Relaxed structures: R-3m Th3N4(0001) on F-43m ZnSe(111)B

4 cells of Th3N4(0001) on 4 of ZnSe(111)B, with [11-20] along [10-1]; the film is strained by +3.1% and +3.1% in the plane and −3.2% along its normal. The learned potential PET-MAD placed the film on the substrate, for up to three pairs of terminations. DFT then relaxed up to 6 Å on each side of the interface, with the rest of the substrate held and the rest of the film rigid, and the same atoms of each slab alone.

The interface (32 N, 28 Se, 24 Th and 28 Zn atoms), relaxed in r2SCAN+rVV10:
112
Lattice="7.9828 0 0 3.9914 6.9133 0 0 0 51.2" pbc="T T F"
Zn 7.977 2.47 6.508
Zn 6.133 5.679 6.505
Zn 9.837 5.685 6.507
Se 0.002 0.001 6.619
Se 3.99 0.205 6.577
Se 2.165 3.359 6.575
Se 5.807 3.357 6.574
Zn 3.992 0.012 9.023
Zn 2.005 3.452 9.023
Zn 5.976 3.452 9.021
Zn 0.001 0.002 9.106
Se 1.999 1.155 9.886
Se 5.983 1.155 9.886
Se 3.99 4.605 9.886
Se 7.981 4.609 9.867
Zn 1.996 1.152 12.324
Zn 5.987 1.152 12.324
Zn 3.991 4.609 12.324
Zn 7.983 4.609 12.324
Se 3.991 2.304 13.139
Se 7.983 2.304 13.139
Se 5.987 5.761 13.139
Se 9.979 5.761 13.139
Zn 3.991 2.304 15.583
Zn 7.983 2.304 15.583
Zn 5.987 5.761 15.583
Zn 9.979 5.761 15.583
Se 0 0 16.398
Se 3.991 0 16.398
Se 1.996 3.457 16.398
Se 5.987 3.457 16.398
Zn 0 0 18.842
Zn 3.991 0 18.842
Zn 1.996 3.457 18.842
Zn 5.987 3.457 18.842
Se 1.996 1.152 19.657
Se 5.987 1.152 19.657
Se 3.991 4.609 19.657
Se 7.983 4.609 19.657
Zn 1.996 1.152 22.101
Zn 5.987 1.152 22.101
Zn 3.991 4.609 22.101
Zn 7.983 4.609 22.101
Se 3.987 2.306 22.903
Se 7.982 2.305 22.909
Se 5.984 5.761 22.919
Se 9.976 5.759 22.905
Zn 3.903 2.364 25.339
Zn 8.058 2.363 25.348
Zn 9.971 5.674 25.344
Zn 5.98 5.772 25.338
Se 3.979 0.01 26.217
Se 7.973 0.007 26.229
Se 5.976 3.469 26.222
Se 9.972 3.466 26.307
Zn 5.973 1.16 27.191
N 5.971 1.174 29.057
N 1.974 1.169 29.199
N 3.976 4.631 29.25
N 7.96 4.639 29.197
Th 9.954 3.471 29.518
Th 5.983 3.541 29.595
Th 4.039 6.901 29.589
Th 7.906 6.906 29.595
N 3.991 2.296 31.344
N 7.933 2.328 31.332
N 5.981 5.787 31.27
N 9.945 5.825 31.355
Th 1.972 1.199 32.446
Th 3.95 4.626 32.425
Th 7.966 4.633 32.439
Th 5.96 1.17 32.476
N 3.973 0.026 33.579
N 7.965 0.026 33.579
N 5.969 3.482 33.579
N 9.96 3.482 33.579
Th 3.974 2.331 35.389
Th 7.965 2.331 35.389
Th 5.969 5.788 35.389
Th 9.961 5.788 35.389
N 1.978 1.179 35.901
N 5.97 1.179 35.901
N 3.974 4.635 35.901
N 7.965 4.635 35.901
N 3.973 2.331 37.788
N 7.964 2.331 37.788
N 5.969 5.788 37.788
N 9.96 5.788 37.788
Th 1.977 1.18 38.299
Th 5.969 1.18 38.299
Th 3.973 4.636 38.299
Th 7.965 4.636 38.299
N 3.973 0.025 40.11
N 7.965 0.025 40.11
N 5.969 3.482 40.11
N 9.96 3.482 40.11
Th 3.96 2.318 41.238
Th 7.952 2.318 41.238
Th 5.956 5.775 41.238
Th 9.947 5.775 41.238
N 1.987 1.179 42.391
N 5.978 1.179 42.391
N 3.983 4.636 42.391
N 7.974 4.636 42.391
Th 3.965 0.014 44.2
Th 7.956 0.014 44.2
Th 5.961 3.471 44.2
Th 9.952 3.471 44.2
N 3.966 2.322 44.668
N 7.958 2.322 44.668
N 5.962 5.779 44.668
N 9.953 5.779 44.668

The strained slab of R-3m Th3N4(0001) alone (32 N and 24 Th atoms), relaxed in r2SCAN+rVV10:
56
Lattice="7.9828 0 0 3.9914 6.9133 0 0 0 30.24" pbc="T T F"
N 1.987 1.143 7.58
N 5.977 1.143 7.604
N 3.983 4.601 7.605
N 7.975 4.599 7.605
Th 1.99 3.442 8.049
Th 7.969 6.907 8.049
Th 11.971 6.91 8.049
Th 5.98 3.448 8.057
N 3.971 2.297 9.805
N 7.976 2.284 9.805
N 5.986 5.759 9.806
N 9.969 5.751 9.823
Th 1.987 1.143 10.938
Th 5.985 1.14 10.928
Th 3.976 4.596 10.928
Th 7.973 4.608 10.928
N 5.978 3.447 12.064
N 9.97 3.447 12.064
N 7.974 6.904 12.064
N 11.965 6.904 12.064
Th 3.983 2.296 13.874
Th 7.974 2.296 13.874
Th 5.978 5.752 13.874
Th 9.97 5.752 13.874
N 1.987 1.143 14.386
N 5.979 1.143 14.386
N 3.983 4.6 14.386
N 7.974 4.6 14.386
N 3.982 2.296 16.273
N 7.973 2.296 16.273
N 5.978 5.753 16.273
N 9.969 5.753 16.273
Th 1.986 1.144 16.784
Th 5.978 1.144 16.784
Th 3.982 4.601 16.784
Th 7.974 4.601 16.784
N 5.978 3.447 18.595
N 9.969 3.447 18.595
N 7.974 6.903 18.595
N 11.965 6.903 18.595
Th 3.969 2.283 19.723
Th 7.961 2.283 19.723
Th 5.965 5.74 19.723
Th 9.957 5.74 19.723
N 1.996 1.144 20.876
N 5.987 1.144 20.876
N 3.991 4.601 20.876
N 7.983 4.601 20.876
Th 5.97 3.436 22.685
Th 9.961 3.436 22.685
Th 7.965 6.893 22.685
Th 11.957 6.893 22.685
N 3.975 2.287 23.153
N 7.967 2.287 23.153
N 5.971 5.743 23.153
N 9.962 5.743 23.153

The interface (32 N, 28 Se, 24 Th and 28 Zn atoms), relaxed in r2SCAN+rVV10:
112
Lattice="7.9828 0 0 3.9914 6.9133 0 0 0 53.76" pbc="T T F"
Se 9.933 5.75 7.187
Zn 9.974 3.702 8.704
Zn 8.177 6.793 8.734
Zn 11.704 6.755 8.659
Se 1.98 1.144 9.259
Zn 5.991 3.458 9.614
Se 5.993 1.154 9.849
Se 3.992 4.61 9.842
Se 7.986 4.613 9.863
Zn 1.994 1.152 11.914
Zn 5.989 1.159 12.266
Zn 3.996 4.604 12.261
Zn 7.978 4.607 12.276
Se 3.991 2.304 12.991
Se 7.983 2.304 12.991
Se 5.987 5.761 12.991
Se 9.979 5.761 12.991
Zn 3.991 2.304 15.435
Zn 7.983 2.304 15.435
Zn 5.987 5.761 15.435
Zn 9.979 5.761 15.435
Se 0 0 16.25
Se 3.991 0 16.25
Se 1.996 3.457 16.25
Se 5.987 3.457 16.25
Zn 0 0 18.694
Zn 3.991 0 18.694
Zn 1.996 3.457 18.694
Zn 5.987 3.457 18.694
Se 1.996 1.152 19.509
Se 5.987 1.152 19.509
Se 3.991 4.609 19.509
Se 7.983 4.609 19.509
Zn 1.996 1.152 21.953
Zn 5.987 1.152 21.953
Zn 3.991 4.609 21.953
Zn 7.983 4.609 21.953
Se 3.991 2.304 22.768
Se 7.983 2.304 22.768
Se 5.987 5.761 22.768
Se 9.979 5.761 22.768
Zn 3.975 2.283 25.2
Zn 8.012 2.321 25.205
Zn 5.985 5.8 25.178
Zn 10.01 5.712 25.27
Se 5.975 3.465 25.921
Se 8.003 0.039 26.035
Se 7.999 6.902 25.986
Se 2.006 3.402 26.175
Zn 1.093 0.032 28.25
Zn 5.849 3.396 28.322
Zn 3.561 0.19 28.413
Zn 1.942 3.356 28.644
Se 7.792 4.695 29.134
Se 4.022 4.837 29.12
Se 5.731 1.169 29.258
N 1.928 2.88 30.525
Th 5.877 5.819 31.398
Th 3.878 2.258 31.527
Th 7.894 2.275 31.481
Th 9.895 5.443 31.468
N 11.825 6.83 31.818
N 7.926 6.776 31.852
N 5.903 3.626 31.989
N 8.375 4.148 32.9
N 3.405 4.189 32.921
N 1.894 1.23 33.292
N 5.875 1.151 33.55
Th 3.923 0.023 34.322
Th 7.837 0.031 34.304
Th 5.875 3.301 34.377
Th 9.868 3.331 34.497
N 3.884 2.22 35.511
N 7.875 2.22 35.511
N 5.88 5.676 35.511
N 9.871 5.676 35.511
Th 1.888 1.068 37.321
Th 5.88 1.068 37.321
Th 3.884 4.525 37.321
Th 7.875 4.525 37.321
N 5.88 3.373 37.833
N 9.872 3.373 37.833
N 7.876 6.829 37.833
N 11.867 6.829 37.833
N 1.888 1.069 39.72
N 5.879 1.069 39.72
N 3.883 4.525 39.72
N 7.875 4.525 39.72
Th 5.879 3.373 40.231
Th 9.871 3.373 40.231
Th 7.875 6.83 40.231
Th 11.866 6.83 40.231
N 3.884 2.219 42.042
N 7.875 2.219 42.042
N 5.879 5.676 42.042
N 9.871 5.676 42.042
Th 1.875 1.055 43.17
Th 5.867 1.055 43.17
Th 3.871 4.512 43.17
Th 7.862 4.512 43.17
N 5.889 3.373 44.323
N 9.88 3.373 44.323
N 7.884 6.83 44.323
N 11.876 6.83 44.323
Th 3.875 2.208 46.132
Th 7.867 2.208 46.132
Th 5.871 5.665 46.132
Th 9.863 5.665 46.132
N 1.881 1.059 46.6
N 5.872 1.059 46.6
N 3.877 4.516 46.6
N 7.868 4.516 46.6
